Relaxed structures from a DFT study of a 5-layer stack of MoS2 in AbA BcB CaC AbA BcB stacking; sites lettered from the bottom, anions in capitals

They can include metastable forms, forms that only their symmetry keeps from distorting, and reference structures, such as a clean host or a free molecule. Many lattices were held, and may come from another functional.

A free-standing sheet (5 Mo and 10 S atoms), relaxed in r2SCAN+rVV10:
15
Lattice="2.7463 -1.5856 0 2.7463 1.5856 0 0 0 43" pbc="T T F"
S 0 0 7.514
Mo 1.831 0 9.072
S 0 0 10.631
S 1.831 0 13.732
Mo 3.662 0 15.29
S 1.831 0 16.849
S 3.662 0 19.942
Mo 0 0 21.5
S 3.662 0 23.059
S 0 0 26.151
Mo 1.831 0 27.709
S 0 0 29.268
S 1.831 0 32.37
Mo 3.662 0 33.928
S 1.831 0 35.487

A free-standing sheet (5 Mo and 10 S atoms), relaxed in rev-vdW-DF2:
15
Lattice="2.7394 -1.5816 0 2.7394 1.5816 0 0 0 43" pbc="T T F"
S 0 0 7.605
Mo 1.826 0 9.176
S 0 0 10.748
S 1.826 0 13.767
Mo 3.653 0 15.338
S 1.826 0 16.911
S 3.653 0 19.928
Mo 0 0 21.499
S 3.653 0 23.072
S 0 0 26.09
Mo 1.826 0 27.661
S 0 0 29.233
S 1.826 0 32.253
Mo 3.653 0 33.824
S 1.826 0 35.395

A free-standing sheet (5 Mo and 10 S atoms), relaxed in optB86b-vdW:
15
Lattice="2.7376 -1.5805 0 2.7376 1.5805 0 0 0 43" pbc="T T F"
S 0 0 7.569
Mo 1.825 0 9.14
S 0 0 10.713
S 1.825 0 13.749
Mo 3.65 0 15.32
S 1.825 0 16.893
S 3.65 0 19.928
Mo 0 0 21.499
S 3.65 0 23.072
S 0 0 26.107
Mo 1.825 0 27.678
S 0 0 29.252
S 1.825 0 32.288
Mo 3.65 0 33.86
S 1.825 0 35.431

A free-standing sheet (5 Mo and 10 S atoms), relaxed in LDA:
15
Lattice="2.7023 -1.5602 0 2.7023 1.5602 0 0 0 43" pbc="T T F"
S 0 0 7.923
Mo 1.802 0 9.479
S 0 0 11.038
S 1.802 0 13.927
Mo 3.603 0 15.484
S 1.802 0 17.044
S 3.603 0 19.942
Mo 0 0 21.499
S 3.603 0 23.059
S 0 0 25.956
Mo 1.802 0 27.514
S 0 0 29.073
S 1.802 0 31.963
Mo 3.603 0 33.521
S 1.802 0 35.078
